Relaxed structures from a DFT study of a regular O atom near the interface of amorphous Al2O3 on amorphous InGaZnO4

They can include metastable forms and reference structures, such as a clean host or a free molecule. Learned potentials proposed many of the starting structures, and made any amorphous part.

A reaction's end (Al52Ga20HIn20O158Zn20, charge +1), relaxed in r2SCAN:
271
Lattice="11 0 0 0 11 0 0 0 25.6374" pbc="T T T"
Ga 8.28 3.768 0.21
O 7.551 9.479 0.26
O 0.315 9.941 0.254
In 2.552 3.913 0.472
Zn 6.815 0.23 0.589
Zn 3.606 0.512 0.69
O 5.695 7.153 0.652
O 8.966 5.422 0.976
In 9.426 9.209 1.034
Ga 5.637 5.263 1.052
In 10.964 6.115 1.109
In 3.57 7.494 1.092
O 1.344 7.707 1.139
O 5.813 3.215 1.154
O 3.791 5.373 1.312
O 3.368 9.726 1.544
O 3.047 2.189 1.613
O 0.321 0.996 1.735
O 8.97 2.889 1.708
Zn 10.903 2.899 1.651
Zn 1.51 9.631 1.837
O 5.599 0.308 2.134
O 0.863 4.474 2.196
Ga 5.805 2.071 2.543
O 8.883 10.533 2.617
O 9.668 7.703 2.734
Zn 8.336 5.131 2.763
O 6.393 5.474 2.839
O 4.389 7.672 3.094
Ga 10.471 0.267 3.181
H 8.869 7.552 3.289
Ga 2.892 2.012 3.413
In 4.407 9.867 3.397
O 0.555 9.736 3.546
Zn 8.867 2.654 3.661
O 1.174 6.714 3.701
O 7.139 1.893 3.808
O 4.635 2.658 3.881
Zn 5.013 4.653 4.011
Ga 1.36 4.844 3.966
O 3.016 0.322 4.058
Ga 10.979 8.016 4.094
O 9.292 4.429 4.273
Zn 3.003 7.089 4.335
In 6.133 7.31 4.279
O 6.197 9.392 4.324
O 1.67 2.963 4.352
In 7.605 10.877 4.404
O 10.136 1.418 4.551
O 3.228 5.15 4.571
O 8.044 6.987 5.001
Zn 1.801 10.221 5.061
O 3.103 8.814 5.163
Ga 5.735 2.347 5.516
O 6.232 4.153 5.505
Zn 0.122 2.82 5.665
O 0.813 4.826 5.848
O 8.957 10.11 5.79
O 10.813 8.1 5.876
In 8.273 5.037 5.953
O 6.677 0.889 6.075
O 5.154 6.775 6.099
In 2.778 3.966 6.34
O 4.136 2.257 6.556
In 8.777 8.227 6.737
Zn 0.348 6.427 6.779
O 1.011 10.68 6.764
In 9.958 0.43 7.048
In 4.017 8.252 6.978
Zn 2.769 0.858 7.142
O 9.731 2.549 7.115
O 1.49 2.478 7.178
Zn 5.655 5.346 7.397
O 9.448 6.238 7.383
O 4.229 10.348 7.385
O 1.883 7.52 7.6
O 7.441 4.443 7.789
O 7.019 8.77 7.817
Ga 0.91 9.111 7.788
In 6.394 10.814 7.817
O 3.981 4.469 7.976
O 8.394 0.369 8.484
In 8.046 2.565 8.541
Ga 4.365 2.695 8.528
O 10.193 8.902 8.466
O 6.034 1.896 8.651
In 0.24 3.054 8.79
Zn 8.535 5.529 9.035
O 3.307 1.145 9.112
O 4.246 8.266 9.1
O 10.892 0.995 9.275
O 5.937 6.055 9.296
O 1.967 9.675 9.308
Ga 3.876 10.152 9.287
O 9.454 3.845 9.65
Zn 2.269 7.534 9.585
In 6.338 8.107 9.686
O 5.657 10.41 9.941
Zn 1.59 0.461 9.981
O 1.662 3.905 10.007
Ga 10.007 7.951 10.081
O 8.332 7.093 10.214
O 4.504 3.39 10.374
Ga 4.702 5.254 10.376
O 0.478 6.924 10.377
In 9.339 0.224 10.472
Zn 5.98 1.408 10.579
O 7.911 1.768 10.677
O 3.192 6.355 10.789
Ga 2.839 2.983 11.174
O 9.755 9.369 11.282
O 2.073 1.375 11.576
In 1.201 5.334 11.616
In 9.142 3.067 11.714
O 3.411 9.343 11.775
O 5.415 5.902 12.043
Zn 7.503 6.38 11.989
Ga 4.225 7.487 11.975
O 5.924 8.433 11.979
O 5.148 1.233 12.276
O 10.97 3.663 12.293
Zn 5.064 10.315 12.281
O 10.066 1.016 12.434
O 8.106 4.667 12.464
O 2.803 4.168 12.559
Ga 0.863 1.249 12.928
Ga 9.807 8.943 13.09
O 8.308 7.791 13.246
Ga 2.296 9.13 13.268
Zn 4.328 4.85 13.439
O 0.546 8.288 13.395
O 3.236 7.373 13.492
O 0.561 5.624 13.637
Ga 5.94 2.019 13.691
O 7.808 2.204 13.745
Ga 6.69 8.464 13.803
O 1.497 10.761 13.824
O 5.869 3.824 14.02
Al 0.041 4.005 14.095
Al 7.716 4.1 14.087
O 6.264 10.223 14.053
O 0.759 2.372 14.343
Al 0.635 7.006 14.635
O 9.512 10.01 14.555
In 9.307 1.121 14.789
O 9.397 3.827 14.861
O 7.434 5.617 15.055
O 3.086 9.264 15.073
O 5.711 7.637 15.229
O 4.106 5.714 15.321
Al 3.62 7.538 15.309
O 5.326 1.469 15.385
O 10.191 7.284 15.594
Al 1.904 10.47 15.572
O 1.958 6.794 15.733
Al 6.183 10.946 15.668
O 3.041 3.398 15.769
Al 5.797 5.739 15.839
O 0.661 4.263 15.994
Al 2.439 5.059 16.05
Al 8.632 6.529 16.041
Al 9.811 9.028 16.041
Al 1.368 2.514 16.062
O 7.828 0.333 16.22
O 2.217 1.002 16.284
O 8.164 8.292 16.327
O 0.454 9.706 16.347
Al 4.577 2.787 16.389
O 10.487 1.892 16.518
Al 9.767 3.593 16.681
O 5.71 4.142 16.777
O 5.516 9.775 16.791
Al 6.501 8.252 16.938
O 8.038 2.845 17.244
O 8.912 5.182 17.193
O 3.939 7.689 17.275
O 6.633 6.427 17.376
Al 7.248 4.367 17.623
O 2.721 10.196 17.719
Al 7.877 1.181 17.775
O 2.496 5.222 17.824
Al 4.173 9.333 17.843
O 4.266 1.967 17.907
O 1.518 2.604 18.033
Al 2.615 1.072 18.127
Al 0.978 9.617 18.06
Al 2.709 6.892 18.308
O 10.304 3.549 18.495
O 1.357 7.976 18.538
O 10.173 9.128 18.54
O 6.458 0.561 18.636
Al 10.859 1.812 18.626
Al 1.146 4.324 18.645
O 6.736 8.537 18.714
O 0.843 0.232 18.823
O 9.291 0.849 18.772
O 0.115 5.775 18.894
Al 9.447 5.086 19.208
Al 7.196 6.825 19.153
O 7.454 4.782 19.331
O 8.935 6.872 19.323
Al 10.689 7.473 19.264
Al 5.093 1.551 19.45
O 4.54 9.373 19.634
Al 9.466 10.326 19.648
Al 6.365 10.005 19.786
O 3.32 0.926 19.877
O 3.442 6.766 19.923
O 1.882 4.254 20.331
O 0.433 1.941 20.439
O 5.973 2.84 20.423
O 5.941 6.431 20.356
O 7.979 10.188 20.504
Al 0.953 0.224 20.713
Al 4.823 7.795 20.741
Al 6.14 4.66 20.772
O 2.05 9.781 20.845
O 5.557 0.393 20.876
O 9.752 4.752 20.943
Al 3.731 10.507 20.922
Al 2.938 5.502 21.04
O 0.094 7.511 20.997
O 10.425 10.393 21.086
Al 1.299 3.015 21.464
O 6.172 8.82 21.48
O 4.369 4.606 21.617
Al 6.58 1.7 21.78
Al 0.04 5.815 21.811
Al 1.654 8.19 21.766
O 3.591 8.238 22.015
O 1.809 6.292 22.143
Al 7.592 9.628 22.128
O 8.258 2.342 22.216
O 7.187 4.871 22.286
Al 8.857 4.175 22.362
O 0.99 0.487 22.54
O 2.691 2.471 22.492
O 0.421 3.98 22.618
O 3.846 10.932 22.732
Al 4.135 3.403 22.895
Al 10.603 10.252 22.868
O 7.007 0.127 23.011
O 9.051 9.089 22.998
O 5.618 2.453 23.094
O 9.815 5.967 23.128
Al 2.468 0.871 23.308
O 0.754 8.866 23.285
O 5.016 6.438 23.612
Al 4.128 7.902 23.641
Al 6.574 5.77 23.691
Al 5.34 10.81 23.68
Al 8.655 1.667 23.83
Al 9.27 7.482 23.782
O 9.981 0.52 24.197
O 9.293 3.538 24.171
O 7.57 7.172 24.192
Al 0.079 3.946 24.305
O 5.351 9.123 24.259
O 4.051 3.503 24.664
O 2.813 8.029 24.78
O 2.16 0.579 24.98
Al 5.694 2.657 24.985
Al 1.043 8.409 25.015
O 5.168 0.833 25.126
O 6.678 4.601 25.071
O 7.5 1.957 25.174
O 1.004 5.144 25.186
Al 6.545 8.209 25.212
O 10.229 7.72 25.277
O 0.532 2.601 25.359
Al 0.451 0.772 25.506

A reaction's end (Al52Ga20HIn20O158Zn20, charge +1), relaxed in HSE06:
271
Lattice="11 0 0 0 11 0 0 0 25.6374" pbc="T T T"
Ga 8.284 3.776 0.182
O 0.293 9.932 0.246
O 7.55 9.465 0.253
In 2.57 3.912 0.467
Zn 6.785 0.205 0.564
O 5.685 7.161 0.626
Zn 3.6 0.515 0.678
O 8.992 5.427 0.939
Ga 5.635 5.273 1.043
In 9.414 9.19 1.031
O 5.799 3.21 1.144
In 10.979 6.096 1.069
In 3.574 7.504 1.07
O 1.341 7.692 1.113
O 3.79 5.388 1.28
O 3.354 9.718 1.537
O 3.021 2.193 1.609
Zn 10.885 2.898 1.627
O 0.284 0.99 1.711
O 8.943 2.948 1.721
Zn 1.497 9.62 1.817
O 5.555 0.316 2.094
O 0.85 4.473 2.195
Ga 5.809 2.062 2.529
O 8.884 10.498 2.63
Zn 8.341 5.101 2.718
O 9.658 7.696 2.729
O 6.393 5.482 2.821
O 4.397 7.683 3.076
Ga 10.464 0.258 3.166
H 8.867 7.555 3.289
Ga 2.9 2.006 3.411
In 4.401 9.873 3.373
O 0.553 9.73 3.53
Zn 8.849 2.644 3.677
O 1.186 6.713 3.69
O 7.135 1.846 3.791
O 4.645 2.643 3.87
O 3.011 0.312 4.047
Zn 5.029 4.64 4.004
Ga 1.374 4.844 3.956
Ga 10.98 8.005 4.066
O 9.243 4.427 4.277
Zn 3.013 7.085 4.311
In 6.124 7.333 4.274
O 6.192 9.409 4.282
O 1.695 2.967 4.355
In 7.614 10.862 4.423
O 10.152 1.427 4.519
O 3.24 5.146 4.563
O 8.019 7.014 5.005
Zn 1.795 10.197 5.05
O 3.108 8.803 5.159
Ga 5.734 2.336 5.513
O 6.235 4.136 5.495
Zn 0.131 2.811 5.665
O 0.827 4.829 5.832
O 10.795 8.095 5.839
O 8.953 10.128 5.825
In 8.241 5.071 5.933
O 6.683 0.889 6.082
O 5.168 6.797 6.099
In 2.782 3.955 6.32
O 4.142 2.253 6.55
Zn 0.35 6.44 6.75
In 8.79 8.232 6.731
O 1.018 10.675 6.768
In 4.014 8.259 6.965
In 9.968 0.41 7.092
Zn 2.778 0.868 7.14
O 9.754 2.51 7.134
O 1.496 2.491 7.183
Zn 5.647 5.354 7.408
O 9.444 6.25 7.358
O 4.255 10.347 7.363
O 1.881 7.54 7.601
O 7.453 4.449 7.771
O 7.059 8.786 7.838
Ga 0.935 9.13 7.82
In 6.426 10.819 7.822
O 3.98 4.456 7.943
O 8.41 0.384 8.517
In 8.059 2.574 8.537
Ga 4.379 2.701 8.526
O 10.217 8.903 8.47
O 6.053 1.913 8.661
In 0.248 3.035 8.796
Zn 8.56 5.534 9.012
O 3.325 1.146 9.102
O 4.261 8.276 9.074
Ga 3.904 10.163 9.246
O 10.917 0.988 9.309
O 5.931 6.059 9.31
O 2.003 9.688 9.318
O 9.461 3.838 9.637
Zn 2.281 7.537 9.587
In 6.336 8.104 9.673
O 5.667 10.411 9.918
Zn 1.626 0.468 10.008
O 1.634 3.913 10.019
Ga 10.01 7.965 10.089
O 8.344 7.093 10.21
O 4.483 3.412 10.363
Ga 4.709 5.267 10.409
O 0.483 6.943 10.402
In 9.364 0.248 10.506
Zn 6.015 1.385 10.581
O 7.942 1.778 10.693
O 3.209 6.382 10.798
Ga 2.827 3.009 11.173
O 9.752 9.382 11.294
O 2.08 1.4 11.6
In 1.197 5.349 11.628
In 9.148 3.095 11.713
O 3.406 9.342 11.83
Zn 7.512 6.383 11.991
Ga 4.224 7.501 12.001
O 5.918 8.44 11.983
O 5.418 5.914 12.062
O 5.192 1.233 12.284
O 10.95 3.708 12.301
Zn 5.043 10.323 12.322
O 10.086 1.037 12.464
O 2.811 4.205 12.541
O 8.089 4.66 12.473
Ga 0.883 1.248 12.962
Ga 9.803 8.939 13.1
O 8.297 7.802 13.248
Ga 2.29 9.122 13.309
O 0.538 8.289 13.426
Zn 4.33 4.86 13.456
O 3.241 7.368 13.521
Ga 5.947 2.026 13.712
O 0.589 5.629 13.657
O 7.811 2.209 13.78
Ga 6.679 8.464 13.809
O 1.5 10.759 13.858
O 5.87 3.827 14.039
Al 0.046 4.018 14.101
Al 7.721 4.101 14.101
O 6.251 10.216 14.076
O 0.812 2.416 14.335
O 9.506 10.01 14.562
Al 0.634 7.003 14.661
In 9.285 1.11 14.804
O 9.406 3.851 14.865
O 7.434 5.613 15.073
O 3.075 9.253 15.101
O 5.716 7.631 15.24
O 4.106 5.711 15.345
Al 3.616 7.528 15.332
O 5.322 1.469 15.397
O 10.178 7.277 15.601
Al 1.901 10.461 15.609
Al 6.172 10.945 15.685
O 3.044 3.401 15.791
O 1.956 6.788 15.76
Al 5.798 5.731 15.852
O 0.66 4.264 16.02
Al 9.806 9.019 16.035
Al 1.369 2.52 16.066
Al 2.436 5.056 16.071
Al 8.62 6.526 16.066
O 7.816 0.334 16.23
O 2.208 1.004 16.296
O 8.164 8.292 16.345
Al 4.576 2.787 16.405
O 0.44 9.696 16.364
O 10.479 1.893 16.484
Al 9.775 3.593 16.679
O 5.713 4.137 16.792
O 5.51 9.771 16.803
Al 6.495 8.246 16.944
O 8.043 2.842 17.248
O 8.914 5.176 17.206
O 3.938 7.684 17.286
O 6.643 6.422 17.379
Al 7.255 4.362 17.627
O 2.707 10.188 17.71
Al 7.876 1.182 17.781
O 2.492 5.219 17.841
Al 4.163 9.329 17.845
O 4.26 1.959 17.916
O 1.508 2.598 18.039
Al 2.607 1.069 18.131
Al 0.965 9.607 18.075
Al 2.703 6.889 18.314
O 10.305 3.543 18.495
O 6.458 0.563 18.643
Al 10.863 1.812 18.639
Al 1.137 4.32 18.645
O 1.353 7.969 18.55
O 10.177 9.121 18.564
O 6.719 8.524 18.721
O 0.84 0.228 18.829
O 9.297 0.846 18.765
O 0.11 5.769 18.906
Al 9.443 5.083 19.208
Al 7.193 6.816 19.156
O 7.447 4.78 19.335
O 8.931 6.865 19.323
Al 10.683 7.467 19.274
Al 5.087 1.54 19.454
O 4.532 9.374 19.631
Al 9.468 10.329 19.649
Al 6.359 10 19.788
O 3.319 0.911 19.875
O 3.447 6.761 19.923
O 1.882 4.251 20.329
O 0.437 1.937 20.442
O 5.962 2.839 20.421
O 5.941 6.427 20.363
O 7.977 10.184 20.492
Al 0.948 0.22 20.717
Al 4.824 7.794 20.734
Al 6.134 4.657 20.775
O 2.037 9.774 20.843
O 5.556 0.392 20.879
O 9.744 4.746 20.943
Al 3.719 10.492 20.919
Al 2.936 5.5 21.036
O 0.085 7.505 21.003
O 10.416 10.403 21.089
Al 1.303 3.014 21.46
O 6.169 8.83 21.466
O 4.362 4.602 21.62
Al 6.576 1.706 21.77
Al 0.037 5.807 21.805
Al 1.644 8.184 21.762
O 3.588 8.246 22.003
O 1.806 6.294 22.131
Al 7.592 9.631 22.116
O 8.248 2.345 22.206
O 7.179 4.867 22.288
Al 8.848 4.176 22.359
O 0.986 0.481 22.538
O 2.685 2.466 22.493
O 0.425 3.982 22.607
O 3.837 10.931 22.722
Al 4.133 3.392 22.889
Al 10.596 10.248 22.865
O 7.017 0.133 23.001
O 9.045 9.084 22.985
O 5.613 2.444 23.088
O 9.815 5.964 23.12
Al 2.46 0.865 23.304
O 0.745 8.863 23.278
O 5.022 6.461 23.597
Al 4.128 7.919 23.628
Al 5.34 10.822 23.649
Al 6.568 5.774 23.686
Al 8.636 1.656 23.812
Al 9.272 7.48 23.77
O 9.965 0.513 24.177
O 9.289 3.537 24.15
O 7.572 7.172 24.176
O 5.356 9.137 24.236
Al 0.078 3.927 24.289
O 4.052 3.497 24.654
O 2.813 8.042 24.768
O 2.144 0.574 24.973
Al 5.693 2.652 24.98
Al 1.036 8.411 25.005
O 5.163 0.831 25.102
O 6.675 4.612 25.073
O 7.499 1.963 25.163
O 1.02 5.103 25.178
Al 6.542 8.208 25.186
O 0.499 2.582 25.343
O 10.227 7.72 25.265
Al 0.432 0.764 25.491

A reaction's end (Al52Ga20HIn20O158Zn20, charge +1), relaxed in HSE06:
271
Lattice="11 0 0 0 11 0 0 0 25.6374" pbc="T T T"
Ga 8.275 3.706 0.231
O 0.231 9.911 0.237
O 7.566 9.451 0.259
In 2.567 3.941 0.468
Zn 6.821 0.201 0.563
Zn 3.563 0.548 0.638
O 5.685 7.176 0.629
O 8.989 5.316 0.92
Ga 5.649 5.295 1.037
In 3.553 7.519 1.038
In 10.958 6.123 1.102
O 1.363 7.714 1.099
In 9.391 9.052 1.107
O 5.864 3.238 1.173
O 3.807 5.397 1.282
O 3.347 9.784 1.517
O 3.053 2.214 1.602
O 9.022 2.737 1.64
Zn 10.943 2.873 1.604
O 0.364 0.953 1.724
Zn 1.481 9.672 1.78
O 5.66 0.316 2.15
O 0.87 4.462 2.185
Ga 5.862 2.075 2.545
O 9.648 7.464 2.577
Zn 8.411 5.522 2.723
O 8.887 10.456 2.658
O 6.393 5.59 2.857
O 4.316 7.739 3.034
Ga 10.448 0.272 3.147
In 4.392 9.918 3.344
Ga 2.918 2.003 3.398
O 0.514 9.705 3.502
Zn 8.864 2.765 3.569
O 1.188 6.702 3.67
O 7.179 1.907 3.826
O 4.666 2.65 3.868
Ga 1.409 4.852 3.931
Ga 10.881 7.949 3.892
Zn 5.058 4.638 4.019
O 2.997 0.321 4.074
O 9.187 4.552 4.228
In 6.014 7.345 4.211
Zn 2.966 7.118 4.289
O 6.172 9.393 4.271
O 1.736 2.985 4.352
In 7.593 10.868 4.375
O 10.141 1.463 4.505
H 8.614 7.169 4.503
O 3.269 5.175 4.564
Zn 1.744 10.155 5.015
O 7.901 7.003 5.133
O 3.095 8.811 5.164
Ga 5.739 2.336 5.509
O 6.255 4.137 5.53
Zn 0.159 2.832 5.624
O 10.598 7.982 5.667
O 0.833 4.84 5.812
O 8.898 10.138 5.834
O 6.635 0.852 6.047
In 8.303 4.896 6.024
O 5.187 6.826 6.093
In 2.786 3.97 6.308
O 4.143 2.273 6.547
Zn 0.323 6.478 6.673
O 0.968 10.675 6.737
In 4.002 8.277 6.949
In 8.822 8.287 6.858
In 9.935 0.51 6.957
Zn 2.783 0.879 7.101
O 9.704 2.621 7.073
O 1.479 2.496 7.161
Zn 5.641 5.38 7.407
O 9.421 6.228 7.368
O 4.235 10.363 7.357
O 1.816 7.597 7.576
O 7.421 4.437 7.841
In 6.423 10.827 7.809
O 3.976 4.473 7.939
O 7.058 8.799 7.883
Ga 0.937 9.211 7.891
O 8.434 0.411 8.462
Ga 4.381 2.715 8.52
O 10.219 8.885 8.497
In 8.054 2.568 8.583
O 6.046 1.901 8.659
In 0.247 3.074 8.775
Zn 8.558 5.532 9.046
O 3.319 1.169 9.082
O 4.222 8.286 9.054
Ga 3.888 10.182 9.236
O 10.92 1.027 9.267
O 5.917 6.092 9.309
O 1.993 9.735 9.356
Zn 2.28 7.504 9.552
O 9.467 3.832 9.653
In 6.303 8.127 9.706
O 5.654 10.406 9.902
Zn 1.624 0.542 9.995
O 1.638 3.923 10.017
Ga 10.013 7.945 10.125
O 8.346 7.088 10.23
O 4.489 3.423 10.358
Ga 4.716 5.276 10.412
O 0.496 6.938 10.409
In 9.392 0.239 10.458
Zn 6.011 1.361 10.58
O 7.943 1.751 10.686
O 3.214 6.385 10.793
Ga 2.835 3.026 11.173
O 9.753 9.384 11.293
O 2.103 1.414 11.608
In 1.193 5.348 11.641
In 9.155 3.058 11.732
O 3.4 9.341 11.841
Zn 7.518 6.374 12.005
Ga 4.213 7.503 12.006
O 5.906 8.449 11.981
O 5.421 5.919 12.067
O 5.192 1.232 12.284
O 10.955 3.703 12.307
O 10.104 1.031 12.407
Zn 5.013 10.327 12.361
O 2.812 4.215 12.545
O 8.096 4.643 12.464
Ga 0.884 1.248 12.953
Ga 9.796 8.957 13.106
O 8.292 7.813 13.245
Ga 2.274 9.116 13.31
O 0.523 8.289 13.43
Zn 4.335 4.862 13.46
O 3.225 7.357 13.52
Ga 5.954 2.021 13.711
O 0.564 5.633 13.66
O 7.822 2.197 13.769
Ga 6.674 8.466 13.812
O 1.496 10.758 13.854
O 5.877 3.821 14.03
Al 0.039 4.015 14.108
Al 7.722 4.1 14.096
O 6.239 10.217 14.081
O 0.782 2.398 14.341
O 9.502 10.022 14.571
Al 0.618 7.004 14.668
In 9.282 1.116 14.834
O 9.397 3.84 14.868
O 7.43 5.618 15.059
O 3.069 9.249 15.094
O 5.705 7.63 15.234
O 4.102 5.708 15.343
Al 3.607 7.524 15.33
O 5.319 1.471 15.394
O 10.166 7.28 15.614
Al 1.9 10.46 15.608
Al 6.163 10.945 15.692
O 3.038 3.399 15.782
Al 5.795 5.731 15.847
O 1.947 6.784 15.757
O 0.655 4.261 16.009
Al 1.363 2.517 16.066
Al 2.43 5.053 16.069
Al 8.604 6.531 16.072
Al 9.797 9.023 16.051
O 7.806 0.332 16.236
O 2.207 1.005 16.291
O 8.148 8.299 16.335
Al 4.568 2.785 16.405
O 0.437 9.697 16.356
O 10.474 1.892 16.497
Al 9.766 3.593 16.683
O 5.708 4.136 16.784
O 5.497 9.767 16.801
Al 6.483 8.246 16.943
O 8.035 2.837 17.247
O 8.902 5.171 17.2
O 3.929 7.678 17.284
O 6.643 6.422 17.368
Al 7.247 4.355 17.628
O 2.699 10.186 17.698
Al 7.863 1.18 17.788
O 2.484 5.214 17.838
Al 4.151 9.325 17.844
O 4.252 1.96 17.915
O 1.502 2.599 18.035
Al 2.599 1.067 18.13
Al 0.959 9.606 18.068
Al 2.693 6.884 18.315
O 10.297 3.542 18.491
O 1.344 7.968 18.544
O 10.161 9.118 18.54
O 6.444 0.558 18.638
Al 10.853 1.81 18.635
Al 1.13 4.317 18.649
O 6.71 8.518 18.716
O 0.833 0.227 18.818
O 9.288 0.842 18.762
O 0.101 5.768 18.89
Al 9.435 5.079 19.207
Al 7.184 6.811 19.155
O 7.439 4.777 19.332
O 8.922 6.862 19.316
Al 10.675 7.463 19.266
Al 5.075 1.536 19.456
O 4.52 9.368 19.624
Al 9.454 10.321 19.64
Al 6.346 9.993 19.788
O 3.307 0.906 19.87
O 3.433 6.755 19.923
O 1.866 4.253 20.335
O 0.429 1.937 20.433
O 5.949 2.834 20.421
O 5.925 6.417 20.351
O 7.965 10.184 20.487
Al 0.939 0.217 20.706
Al 4.814 7.788 20.726
Al 6.122 4.65 20.778
O 2.029 9.773 20.834
O 5.541 0.385 20.872
O 9.746 4.731 20.933
Al 3.712 10.487 20.922
Al 2.926 5.497 21.043
O 0.079 7.496 20.993
O 10.41 10.39 21.073
Al 1.286 3.011 21.466
O 6.163 8.818 21.451
O 4.35 4.597 21.628
Al 6.568 1.697 21.775
Al 0.032 5.799 21.801
Al 1.633 8.186 21.759
O 3.583 8.255 21.991
O 1.798 6.298 22.135
Al 7.575 9.629 22.113
O 8.235 2.351 22.198
O 7.167 4.87 22.283
Al 8.845 4.198 22.366
O 0.971 0.484 22.518
O 2.671 2.465 22.497
O 0.422 3.989 22.616
O 3.829 10.935 22.726
Al 4.12 3.384 22.896
Al 10.579 10.246 22.854
O 6.991 0.127 22.987
O 9.031 9.076 22.972
O 5.596 2.432 23.09
O 9.776 5.949 23.089
Al 2.439 0.858 23.294
O 0.734 8.868 23.265
O 5.016 6.473 23.594
Al 4.127 7.934 23.616
Al 6.558 5.77 23.688
Al 5.33 10.841 23.664
Al 8.654 1.689 23.805
Al 9.261 7.469 23.756
O 9.285 3.522 24.149
O 9.959 0.52 24.152
O 7.564 7.166 24.18
O 5.356 9.148 24.234
Al 0.069 3.916 24.302
O 4.049 3.494 24.665
O 2.804 8.057 24.742
O 2.113 0.536 24.954
Al 5.701 2.672 24.983
Al 1.014 8.41 24.995
O 5.166 0.84 25.13
O 7.486 1.957 25.143
O 6.654 4.598 25.062
O 0.996 5.1 25.198
O 10.24 7.673 25.231
Al 6.542 8.217 25.181
O 0.512 2.556 25.325
Al 0.402 0.734 25.479
